Relaxed structures: Al0.125Ga0.875As/Al0.9375Ga0.0625As0.6875P0.3125 on GaAs(001)

Each layer is strained to the substrate's lattice, and an alloy is one quasirandom cell.

A superlattice of the two layers (Al27As39Ga21P9), relaxed in r2SCAN:
96
Lattice="7.9917 0 0 0 7.9917 0 0 0 33.6022" pbc="T T T"
Al -0.001 0.009 0.69
Ga 3.996 0.043 0.666
Ga 4.007 3.956 0.681
Ga 7.983 3.989 0.705
As 2.003 0.013 2.096
As 5.989 0.014 2.097
As 2.006 3.985 2.1
As 5.988 3.982 2.119
Ga 2 1.998 3.533
Al 5.991 1.992 3.534
Ga 2.008 5.995 3.505
Ga 5.985 5.998 3.509
As -0.001 1.996 4.943
As 3.997 1.998 4.947
As 0.002 5.996 4.921
As 3.995 5.995 4.937
Ga 0.002 4 6.353
Ga 3.994 3.998 6.358
Ga 0.002 7.987 6.355
Ga 3.994 7.99 6.36
As 1.998 3.999 7.773
As 5.994 3.998 7.772
As 1.997 7.989 7.774
As 5.995 7.99 7.774
Ga 1.997 1.999 9.189
Ga 5.995 1.999 9.191
Ga 1.998 5.993 9.191
Ga 5.995 5.992 9.193
As 0.002 1.994 10.609
As 3.994 1.997 10.609
As 0.003 5.997 10.609
As 3.993 5.995 10.608
Ga 0.004 3.997 12.019
Ga 3.992 3.999 12.023
Al -0.001 7.99 12.029
Ga 3.995 7.989 12.032
As 5.997 0 13.448
As 1.996 3.998 13.449
As 5.995 3.995 13.429
As 1.994 7.99 13.451
Ga 1.999 1.998 14.871
Al 5.991 2.008 14.852
Ga 1.995 5.994 14.876
Ga 5.999 5.982 14.857
As 4.007 2.01 16.278
As 7.979 2.008 16.278
As 4.006 5.983 16.283
As 7.984 5.985 16.302
Al 4.039 0.003 17.673
Al 7.947 0.013 17.688
Al 3.998 3.994 17.711
Al 7.989 3.983 17.724
As 2.005 0.01 19.043
P 5.985 0.011 19.049
P 2.004 3.983 19.043
P 5.987 3.984 19.046
Al 2.037 2.04 20.431
Al 5.954 2.002 20.399
Al 1.998 5.949 20.386
Al 5.99 5.989 20.353
P 4.002 2.003 21.782
As 7.984 2.003 21.798
As 4.002 5.989 21.778
As 7.982 5.987 21.78
Al 3.995 0.042 23.153
Ga 4.002 3.954 23.161
Al 7.986 4.003 23.207
Al 0 7.983 23.202
As 2.011 3.999 24.604
As 5.981 3.999 24.604
As 2.014 7.987 24.601
As 5.977 7.987 24.6
Al 2.002 1.996 26.011
Al 5.989 2.002 26.002
Al 2.05 5.995 26.04
Al 5.942 5.988 26.031
As 4.002 2.004 27.42
As 7.985 2.007 27.416
P 4.003 5.986 27.417
As 7.985 5.985 27.413
Al 7.948 0.003 28.817
Al 3.999 4.038 28.804
Al 4.037 7.949 28.773
Al 7.989 3.992 28.851
As 2.013 0.001 30.16
P 5.977 0 30.16
P 2.015 3.995 30.152
P 5.977 3.997 30.155
Al 2.055 2.044 31.533
Al 5.938 2.004 31.497
Al 2 5.948 31.509
Al 5.991 5.989 31.474
P 4.006 2.009 32.896
As 7.984 2.004 32.872
As 4.004 5.986 32.899
As 7.984 5.989 32.897
